Relaxed structures from a DFT study of one V atom on free-standing monolayer 1H-NbS2 with one S vacancy in the upper face

They can include metastable forms and reference structures, such as a clean host or a free molecule. Learned potentials proposed many of the starting structures, and made any amorphous part.

A slab (Nb16S31V, net moment 3 μB), relaxed in rev-vdW-DF2:
48
Lattice="13.3287 0 0 -6.6643 11.543 0 0 0 17" pbc="T T F"
S 13.288 0.023 6.699
S 9.973 0.021 6.845
S 1.673 2.938 6.823
S 11.633 2.897 6.847
S 4.956 8.623 6.821
S 6.66 0.018 6.897
S 4.99 2.894 6.932
S 8.316 2.895 6.906
S -0.004 5.797 6.895
S 3.357 5.757 6.923
S 6.654 5.775 6.932
S 9.979 5.768 6.899
S -4.968 8.634 6.857
S 1.643 8.646 6.895
S -1.664 8.655 6.885
S -3.298 11.528 6.854
Nb 1.616 0.915 8.252
Nb 11.654 0.967 8.347
Nb 6.678 9.684 8.251
Nb -0.01 3.816 8.404
Nb -3.306 9.605 8.445
Nb 3.354 9.644 8.402
Nb 5.011 0.968 8.466
Nb 8.319 0.977 8.467
Nb 3.299 3.823 8.48
Nb 6.694 3.832 8.507
Nb 9.979 3.853 8.469
Nb -1.685 6.736 8.459
Nb 1.677 6.724 8.469
Nb 8.331 6.718 8.468
Nb 5.003 6.773 8.481
Nb -0.012 9.634 8.457
S 3.277 0.013 10.047
S 6.67 0.008 10.034
S 10.076 0.014 9.969
S 1.57 2.734 9.965
S 11.69 2.81 9.97
S 4.976 2.884 10.04
S -0.005 5.742 10.003
S 3.342 5.766 10.043
S 6.654 5.793 10.042
S 9.992 5.763 10.037
S -1.686 8.669 10.032
S 1.69 8.676 10
S 8.291 8.7 10.048
S 5.08 8.817 9.964
S 8.343 2.878 10.058
V -5.562 10.908 10.301

A slab (Nb16S31V, net moment 3 μB), relaxed in rev-vdW-DF2:
48
Lattice="13.3287 0 0 -6.6643 11.543 0 0 0 17" pbc="T T F"
S 6.663 11.522 6.696
S 3.377 0.001 6.825
S 5.006 8.649 6.848
S 3.279 11.542 6.823
S 6.663 0.041 6.927
S -1.678 2.945 6.859
S 1.672 2.94 6.86
S 4.994 2.898 6.942
S 8.32 2.898 6.935
S 0.001 5.793 6.89
S 3.344 5.778 6.903
S 6.658 5.783 6.91
S 9.983 5.782 6.901
S 8.323 8.65 6.853
S -1.649 8.657 6.893
S 1.646 8.659 6.9
Nb 11.724 0.958 8.25
Nb 1.597 0.956 8.257
Nb 0.004 3.886 8.448
Nb -3.351 9.641 8.406
Nb 3.366 9.636 8.405
Nb 6.667 9.635 8.351
Nb 4.965 0.959 8.483
Nb 8.37 0.967 8.48
Nb 3.335 3.88 8.477
Nb 6.664 3.908 8.51
Nb 9.978 3.88 8.469
Nb -1.669 6.73 8.462
Nb 1.669 6.723 8.464
Nb 4.996 6.74 8.476
Nb 8.325 6.729 8.472
Nb -0.006 9.641 8.471
S 3.154 0.01 9.966
S 6.666 0.027 10.041
S 10.173 0.009 9.964
S 11.67 2.849 10.044
S 4.982 2.887 10.041
S 8.338 2.887 10.041
S -3.341 5.794 10.039
S -0.002 5.765 10.036
S 3.339 5.795 10.046
S -1.697 8.683 10.009
S 1.696 8.689 10.003
S 5.052 8.742 9.977
S 8.276 8.741 9.969
S 1.647 2.841 10.054
S 6.659 5.812 10.064
V -0.014 1.29 10.304

A slab (Nb16S31V, net moment 1 μB), relaxed in rev-vdW-DF2:
48
Lattice="13.3287 0 0 -6.6643 11.543 0 0 0 17" pbc="T T F"
V 1.489 0.863 6.336
S 11.622 2.889 7.435
S 4.958 8.627 7.437
S 8.31 8.629 7.434
S 3.277 11.531 7.441
S 6.63 0.005 7.507
S 1.634 2.875 7.457
S 4.967 2.876 7.478
S 8.285 2.882 7.471
S -0.042 5.748 7.491
S 3.315 5.749 7.507
S 6.633 5.748 7.469
S 9.947 5.749 7.514
S -1.712 8.642 7.486
S 1.637 8.65 7.485
S -3.359 11.527 7.458
S 6.627 11.529 7.795
Nb 8.328 0.99 9.049
Nb 11.467 1.041 9.029
Nb -0.053 3.822 9.046
Nb 6.63 3.84 9.042
Nb 9.957 3.787 9.05
Nb 5.014 6.732 9.048
Nb 8.253 6.738 9.049
Nb 6.636 9.419 9.027
Nb 3.324 9.613 9.034
Nb 4.955 0.983 9.064
Nb 3.32 3.808 9.064
Nb -1.693 6.727 9.059
Nb 1.632 6.72 9.055
Nb -3.384 9.592 9.05
Nb -0.039 9.597 9.053
Nb 1.785 1.034 9.163
S 6.641 0 10.596
S 4.974 2.88 10.631
S 8.283 2.882 10.619
S 11.651 2.857 10.637
S -0.035 5.741 10.613
S 6.631 5.746 10.62
S 3.317 5.762 10.597
S 9.946 5.75 10.584
S -1.713 8.651 10.621
S 1.649 8.658 10.607
S 4.977 8.663 10.629
S 8.296 8.668 10.64
S 3.316 11.527 10.627
S 1.618 2.9 10.664
S -3.346 11.502 10.663

A slab (Nb16S31V, net moment 2 μB), relaxed in rev-vdW-DF2:
48
Lattice="13.3287 0 0 -6.6643 11.543 0 0 0 17" pbc="T T F"
V -0.01 1.78 6.603
S 1.78 2.994 7.022
S 11.538 3.001 7.026
S 3.347 0.007 7.111
S 9.978 0.009 7.114
S -0.002 5.811 7.134
S 6.665 0.029 7.199
S 5.034 2.89 7.206
S 8.289 2.889 7.204
S 3.37 5.795 7.198
S 6.663 5.772 7.173
S 9.956 5.798 7.198
S 4.997 8.604 7.186
S 8.332 8.603 7.19
S -1.684 8.661 7.19
S 1.679 8.664 7.196
S 6.663 11.384 7.566
Nb 1.806 1.081 8.678
Nb 11.522 1.087 8.68
Nb -0.001 3.911 8.663
Nb 9.946 3.871 8.75
Nb -1.673 6.708 8.743
Nb 1.67 6.702 8.744
Nb -0.01 9.629 8.741
Nb -3.357 9.65 8.737
Nb 3.36 9.65 8.734
Nb 4.958 0.96 8.752
Nb 8.362 0.961 8.754
Nb 3.372 3.866 8.751
Nb 6.665 3.914 8.78
Nb 5.05 6.699 8.787
Nb 8.272 6.694 8.788
Nb 6.665 9.394 8.804
S 6.663 0.017 10.299
S -1.653 2.893 10.26
S 1.644 2.889 10.26
S 4.99 2.878 10.317
S 8.334 2.879 10.32
S -0.003 5.744 10.293
S -3.33 5.769 10.323
S 3.328 5.767 10.323
S -1.678 8.658 10.293
S 1.674 8.661 10.284
S -3.403 11.537 10.311
S 3.403 11.534 10.309
S 6.662 5.76 10.397
S -4.968 8.656 10.361
S 4.967 8.655 10.361

A slab (Nb16S31V, net moment 2 μB), relaxed in rev-vdW-DF2:
48
Lattice="13.3287 0 0 -6.6643 11.543 0 0 0 17" pbc="T T F"
S 4.833 8.488 6.735
S 3.106 11.476 6.734
S -1.603 3.039 6.814
S -4.833 8.637 6.821
S 1.602 8.618 6.929
S 6.596 0.021 7.012
S 5 2.885 7.019
S 8.304 2.908 6.987
S 3.319 5.696 7.017
S 6.672 5.731 6.995
S 0.007 5.77 7.001
S 9.985 5.763 6.987
S -1.659 8.664 6.994
S 3.365 0.049 7.071
S 1.727 2.881 7.068
S 0.109 0.062 7.826
Nb 11.308 1.051 8.1
Nb 6.562 9.265 8.108
Nb 3.275 9.584 8.41
Nb 8.283 0.983 8.519
Nb 0.005 3.847 8.55
Nb 10.007 3.827 8.515
Nb -1.666 6.743 8.542
Nb 1.695 6.743 8.55
Nb 4.996 6.684 8.525
Nb 8.317 6.755 8.52
Nb 0.021 9.633 8.549
Nb 5.036 1.024 8.648
Nb 3.404 3.839 8.648
Nb 6.627 3.816 8.598
Nb -3.323 9.612 8.556
Nb 1.973 1.13 8.796
V 5.658 10.964 9.897
S 11.718 2.693 9.995
S 5.012 8.752 10.031
S 8.195 8.796 10.002
S 3.42 11.506 10.023
S 8.377 2.882 10.106
S -0.002 5.764 10.104
S 3.35 5.811 10.143
S 6.686 5.803 10.105
S 9.984 5.757 10.084
S -1.665 8.657 10.114
S 1.722 8.688 10.08
S 0.051 11.534 10.142
S 5.043 2.908 10.239
S 1.645 2.975 10.264
S -3.256 11.477 10.266

A slab (Nb16S31V, net moment 2 μB), relaxed in rev-vdW-DF2:
48
Lattice="13.3287 0 0 -6.6643 11.543 0 0 0 17" pbc="T T F"
S -4.396 9.18 6.138
S 3.429 0.289 7.083
S 1.673 3.067 7.249
S -1.528 8.566 7.191
S 6.681 0.071 7.335
S 9.909 0.024 7.363
S 11.571 2.935 7.389
S 5.03 3.007 7.392
S -0.017 5.794 7.373
S 1.691 8.686 7.357
S 5.047 8.652 7.441
S 8.283 2.954 7.45
S 3.385 5.845 7.457
Nb 7.44 8.098 7.489
S 6.667 5.808 7.586
S 9.831 5.868 7.611
S 6.669 11.469 8.042
Nb -3.292 9.736 8.349
Nb 1.857 1.206 8.728
Nb -0.011 9.675 8.848
Nb 4.991 1.026 8.866
Nb 11.422 1.041 8.935
Nb -0.04 3.85 8.916
Nb -1.656 6.744 8.94
Nb 8.293 1.026 8.966
Nb 3.339 3.885 8.965
Nb 1.648 6.774 8.952
Nb 3.276 9.65 8.977
Nb 6.618 3.799 9.079
Nb 9.92 3.814 9.062
Nb 4.912 6.758 9.136
V 6.234 9.581 9.205
Nb 8.212 6.362 9.542
S -5.032 8.756 9.756
S -3.42 11.47 10.226
S -1.852 8.771 10.258
S 11.681 2.848 10.543
S 1.611 2.854 10.468
S -0.017 5.781 10.497
S 1.556 8.708 10.492
S -0.086 11.539 10.455
S 9.921 0.005 10.555
S 4.913 2.832 10.552
S 8.289 2.847 10.63
S 3.224 5.767 10.58
S -3.162 5.722 10.727
S 4.837 8.701 10.692
S 6.429 5.641 10.862

A slab (Nb16S31V, net moment 2 μB), relaxed in rev-vdW-DF2:
48
Lattice="13.3287 0 0 -6.6643 11.543 0 0 0 17" pbc="T T F"
S -1.626 3.155 6.71
S 3.119 11.373 6.71
S 1.64 2.899 6.835
S 4.974 8.673 6.835
S 6.664 0.018 6.919
S 5.038 2.893 6.874
S 8.379 2.858 6.901
S 6.678 5.733 6.874
S 0.017 5.78 6.895
S 3.366 5.752 6.888
S 9.981 5.763 6.919
S 1.667 8.638 6.895
S -4.993 8.676 6.862
S -1.68 8.665 6.906
S -3.346 11.529 6.862
Nb 11.684 0.949 7.435
Nb 4.982 1.002 8.443
Nb 3.35 3.808 8.438
Nb 1.7 6.714 8.436
Nb 5.042 6.737 8.438
Nb 8.288 6.727 8.443
Nb 8.369 0.957 8.479
Nb 1.886 1.113 8.452
Nb 6.677 3.841 8.458
Nb 10.02 3.817 8.479
Nb 0.004 3.883 8.469
Nb -1.655 6.733 8.459
Nb 6.643 9.353 8.452
Nb -3.353 9.632 8.466
Nb 0.006 9.609 8.459
Nb 3.303 9.599 8.469
S 13.212 0.067 9.293
V 11.272 1.187 9.733
S 6.635 0.026 9.994
S 5.028 2.896 10.018
S 3.373 5.748 9.985
S 6.67 5.74 10.018
S 0.037 5.803 10.013
S 9.96 5.784 9.994
S 1.657 8.61 10.014
S -1.681 8.666 10.016
S 3.338 0.002 10.051
S 1.693 2.921 10.055
S 8.384 2.855 10.056
S 4.981 8.617 10.055
S 8.332 8.651 10.051
S -1.607 3.26 10.29
S 3.037 11.305 10.29

A slab (Nb16S31V, net moment 2 μB), relaxed in rev-vdW-DF2:
48
Lattice="13.3287 0 0 -6.6643 11.543 0 0 0 17" pbc="T T F"
S 1.636 2.905 6.789
S 4.997 2.927 6.802
S 3.324 5.837 6.83
S -3.335 11.524 6.845
S 6.663 0.033 6.913
S 8.31 2.902 6.879
S -0.021 5.735 6.874
S 9.985 5.747 6.903
S 6.653 5.841 6.855
S -1.682 8.681 6.9
S 1.69 8.729 6.91
S 5.041 8.927 6.855
S 9.931 0.05 6.982
S 11.731 2.577 6.971
S -5.058 8.773 6.979
Nb 5.634 11.382 6.982
Nb 1.88 1.13 8.391
Nb 4.992 1.055 8.415
Nb -0.017 3.817 8.441
Nb 3.352 3.878 8.363
Nb 6.618 3.876 8.397
Nb -1.662 6.744 8.438
Nb 1.654 6.767 8.415
Nb 4.973 6.788 8.397
Nb 8.265 1.056 8.527
Nb 9.966 3.786 8.451
Nb 8.299 6.749 8.459
Nb -3.331 9.646 8.491
Nb -0.005 9.651 8.471
Nb 3.285 9.662 8.539
Nb 6.591 9.402 8.749
V 11.205 1.107 8.828
S -0.079 0.164 9.318
S 3.325 5.782 9.938
S 6.582 0.037 10.02
S 3.347 0.057 10.026
S 1.691 2.955 9.999
S 4.969 2.956 9.987
S 8.262 2.982 10.032
S -0.004 5.757 9.983
S 6.61 5.805 9.969
S 9.981 5.757 9.977
S -1.667 8.649 10.023
S 1.631 8.649 10.037
S -1.679 2.976 10.11
S -4.892 8.643 10.134
S 9.828 0.008 10.211
S 4.886 8.596 10.154

A slab (Nb16S31V, net moment 2 μB), relaxed in rev-vdW-DF2:
48
Lattice="13.3287 0 0 -6.6643 11.543 0 0 0 17" pbc="T T F"
Nb 10.07 1.882 6.467
S 8.151 2.989 7.145
S -1.432 3.131 7.071
S 3.237 11.218 7.071
S 1.773 2.905 7.342
S 4.986 2.897 7.349
S -3.335 5.838 7.26
S 0.09 5.798 7.341
S 6.648 5.776 7.349
S -4.984 8.639 7.302
S 1.688 8.567 7.341
S 5.035 8.555 7.342
S -1.656 8.652 7.317
S -3.309 11.539 7.302
S -0.059 11.512 7.26
S 3.386 5.74 7.437
S 13.235 0.054 7.974
V 11.334 1.152 8.518
Nb 8.316 0.928 8.716
Nb 10.019 3.877 8.716
Nb 1.889 1.032 8.913
Nb 5.016 0.98 8.893
Nb 0.056 3.844 8.867
Nb 6.651 3.855 8.914
Nb -1.636 6.709 8.863
Nb 8.323 6.709 8.893
Nb 6.715 9.392 8.912
Nb -3.314 9.608 8.892
Nb 0.036 9.605 8.863
Nb 3.363 9.572 8.866
Nb 3.396 3.808 8.991
Nb 1.707 6.71 8.97
Nb 5.063 6.698 8.99
S 10.131 0.075 10.22
S 11.665 2.731 10.221
S 8.417 2.836 10.307
S 6.746 0.006 10.38
S 10.033 5.697 10.38
S -1.629 8.636 10.432
S 1.644 2.847 10.511
S 5.079 2.847 10.518
S -0.004 5.718 10.468
S 3.375 5.747 10.533
S 6.738 5.721 10.518
S -4.946 8.634 10.494
S 1.711 8.687 10.468
S 5.021 8.696 10.51
S -3.285 11.508 10.494

A slab (Nb16S31V, net moment 2 μB), relaxed in rev-vdW-DF2:
48
Lattice="13.3287 0 0 -6.6643 11.543 0 0 0 17" pbc="T T F"
S 3.496 10.766 6.131
S 5.203 8.423 7.07
S -4.839 8.553 7.231
S 1.525 8.582 7.177
S 1.733 2.944 7.346
S 0.01 5.738 7.344
S 3.392 5.72 7.315
S 3.431 0.055 7.376
S 11.621 2.844 7.438
S 5.085 2.895 7.446
S 6.755 5.684 7.39
S 10.032 5.689 7.442
S -1.629 8.658 7.36
Nb 9.938 1.047 7.493
S 6.866 0.106 7.602
S 8.361 2.877 7.596
S 13.238 0.032 8.045
Nb 3.421 9.524 8.337
Nb 6.797 9.332 8.71
Nb 1.725 6.706 8.828
Nb 1.848 1.12 8.912
Nb -1.632 6.723 8.941
Nb 5.052 6.706 8.857
Nb 0.005 9.616 8.917
Nb -3.313 9.655 8.902
Nb 0.057 3.881 8.961
Nb 3.397 3.853 8.952
Nb 8.369 6.708 8.959
Nb 5.021 1.048 9.05
Nb 6.646 3.92 9.08
Nb 10.057 3.92 9.134
V 11.836 1.364 9.208
Nb 8.071 1.261 9.556
S 3.432 11.519 9.756
S 1.855 8.756 10.237
S 4.988 8.777 10.209
S 3.37 5.849 10.447
S 3.295 0.009 10.523
S 1.706 2.938 10.537
S 0.098 5.845 10.474
S 6.659 5.883 10.544
S -4.994 8.723 10.459
S -1.64 8.671 10.478
S 4.976 2.941 10.619
S -3.279 5.876 10.583
S -1.547 3.018 10.688
S -0.128 11.418 10.719
S 8.336 3.17 10.869

A slab (Nb16S31V, net moment 2 μB), relaxed in rev-vdW-DF2:
48
Lattice="13.3287 0 0 -6.6643 11.543 0 0 0 17" pbc="T T F"
S 11.044 2.804 6.241
S 2.977 11.307 6.696
S 8.073 2.893 6.965
S -3.351 5.839 7.003
S 5.003 8.566 7.027
S 8.334 8.638 7.03
S 6.637 5.782 7.137
S 1.578 8.508 7.128
S -1.698 8.625 7.126
S -0.162 11.503 7.112
S 3.304 0.058 7.219
S 4.918 2.888 7.224
S 3.355 5.726 7.267
S 1.756 2.949 7.446
V -0.457 3.328 7.39
S 0.027 5.578 7.438
S 0.076 0.13 7.649
Nb 11.224 0.975 7.909
Nb 9.929 3.787 8.32
Nb 8.253 0.972 8.494
Nb 3.337 9.563 8.52
Nb 8.326 6.741 8.635
Nb 6.687 9.453 8.565
Nb 6.633 3.861 8.699
Nb -1.745 6.739 8.72
Nb 5.015 6.739 8.744
Nb -3.366 9.595 8.688
Nb -0.031 9.584 8.687
Nb 4.974 0.982 8.788
Nb 1.751 6.735 8.847
Nb 1.909 0.987 8.955
Nb 3.444 3.893 8.956
S -1.46 2.78 9.463
Nb 0.566 4.157 9.577
S 10.12 0.059 9.872
S 8.433 2.862 10.069
S 9.992 5.583 10.123
S 8.29 8.652 10.226
S 1.731 8.761 10.241
S 5.017 8.78 10.189
S 0.096 11.541 10.206
S 6.738 5.793 10.251
S -1.709 8.661 10.258
S 5.165 2.854 10.396
S 3.439 5.859 10.446
S -3.243 11.399 10.404
S -0.095 6.111 10.616
S 1.982 2.697 10.759

A slab (Nb16S31V, net moment 2 μB), relaxed in rev-vdW-DF2:
48
Lattice="13.3287 0 0 -6.6643 11.543 0 0 0 17" pbc="T T F"
S -1.728 3.111 6.74
S 1.723 3.119 6.732
S -3.236 11.409 6.819
S 3.227 11.414 6.819
S -0.004 5.848 6.928
S 6.66 0.014 6.988
S 5.034 2.899 6.993
S 8.296 2.897 6.99
S 3.387 5.824 7.015
S 6.663 5.77 7.019
S 9.94 5.819 7.016
S -1.676 8.647 6.996
S 1.666 8.653 7.001
S 5.029 8.608 7.068
S 8.301 8.604 7.073
S 6.663 11.418 7.828
Nb 1.919 1.232 8.102
Nb 11.407 1.223 8.109
Nb -0.003 3.919 8.411
Nb 4.967 0.964 8.52
Nb 8.347 0.963 8.518
Nb 3.371 3.877 8.521
Nb 9.952 3.879 8.525
Nb 1.667 6.704 8.549
Nb -0.015 9.614 8.543
Nb 3.33 9.615 8.55
Nb 6.668 3.895 8.598
Nb -1.671 6.706 8.552
Nb 5.039 6.676 8.647
Nb 8.29 6.67 8.649
Nb -3.327 9.617 8.557
Nb 6.667 9.268 8.798
V 0.008 1.164 9.898
S 10.179 0.046 9.998
S 3.131 0.051 10.002
S -1.591 2.825 10.03
S 1.592 2.834 10.026
S 6.663 0.017 10.085
S 8.351 2.847 10.108
S 4.976 2.852 10.104
S -3.304 5.734 10.145
S -0.002 5.71 10.083
S 3.304 5.738 10.141
S -1.672 8.658 10.115
S 1.666 8.661 10.103
S 6.662 5.72 10.239
S -4.909 8.624 10.268
S 4.904 8.631 10.265

A slab (Nb16S31V, net moment 3 μB), relaxed in rev-vdW-DF2:
48
Lattice="13.3287 0 0 -6.6643 11.543 0 0 0 17" pbc="T T F"
S -4.356 8.977 6.156
S 5.158 8.102 6.433
S 3.397 0.201 7.019
S 1.664 2.954 7.139
S 5.056 2.963 7.218
S 3.215 5.76 7.196
S -1.415 8.606 7.203
S 6.755 0.082 7.322
S 11.605 2.873 7.344
S 0.007 5.795 7.293
S 8.358 2.965 7.423
S 6.995 5.997 7.468
Nb 7.312 8.465 7.537
S 9.949 0.047 7.615
S -3.346 5.843 7.595
S 2.037 8.839 7.628
V 4.57 9.735 7.819
S 6.602 10.983 8.161
Nb -3.214 9.735 8.378
Nb 1.676 1.065 8.588
Nb 4.88 6.656 8.662
Nb 5.005 1.003 8.762
Nb 0.032 3.816 8.826
Nb 3.355 3.865 8.771
Nb 6.571 3.919 8.88
Nb -1.54 6.738 8.942
Nb 1.633 6.748 8.872
Nb -0.011 9.742 8.91
Nb 8.229 1.106 9.035
Nb 11.646 1.116 8.96
Nb 10.044 3.844 9.022
Nb 8.369 6.404 9.531
S 8.256 8.749 9.749
Nb 2.863 9.977 9.758
S 4.922 8.751 9.917
S -3.47 11.496 10.135
S 1.685 2.786 10.305
S -1.836 8.786 10.276
S 4.935 2.887 10.389
S 3.304 5.783 10.352
S 6.518 0.081 10.495
S -1.538 2.914 10.532
S 8.242 3.07 10.539
S 0.072 5.719 10.46
S 6.379 5.792 10.595
S -3.061 5.742 10.733
S 1.342 8.503 10.725
S 10.003 0.436 10.844

A slab (Nb16S31V, net moment 3 μB), relaxed in rev-vdW-DF2:
48
Lattice="13.3287 0 0 -6.6643 11.543 0 0 0 17" pbc="T T F"
S 3.281 10.849 6.162
S 11.085 3.046 6.428
S 5.137 8.518 7.022
S -4.944 8.648 7.138
S 6.702 5.702 7.224
S -3.287 5.905 7.197
S 1.494 8.486 7.209
S 3.347 0.077 7.347
S 3.357 5.674 7.324
S -1.652 8.664 7.295
S 5.049 2.845 7.427
Nb 10.34 0.996 7.544
S 8.356 2.504 7.473
S 1.727 2.925 7.61
S -0.034 5.387 7.624
S 0.061 11.541 7.599
V -0.524 2.745 7.799
S 12.867 0.357 8.152
Nb 3.372 9.477 8.385
Nb 6.74 9.582 8.588
Nb 9.978 4.014 8.659
Nb 5.033 6.727 8.766
Nb 8.33 6.734 8.774
Nb -3.383 9.627 8.827
Nb 6.762 3.913 8.888
Nb 1.774 6.695 8.91
Nb -1.646 6.777 8.877
Nb -0.062 9.527 8.944
Nb 1.802 0.923 8.957
Nb 4.969 0.947 9.025
Nb 3.497 3.887 9.038
Nb 8.018 1.114 9.536
Nb 0.529 4.098 9.749
S 10.099 0.031 9.755
S -1.558 2.917 9.898
S 5.027 8.82 10.14
S 8.229 8.713 10.308
S 1.858 8.758 10.277
S -3.314 5.811 10.354
S 6.694 5.848 10.392
S 5.191 2.894 10.544
S 3.471 5.88 10.497
S -1.753 8.645 10.462
S -3.379 11.439 10.53
S 8.486 3.143 10.598
S 0.021 6.147 10.728
S -0.169 11.344 10.739
S 2.024 2.683 10.838
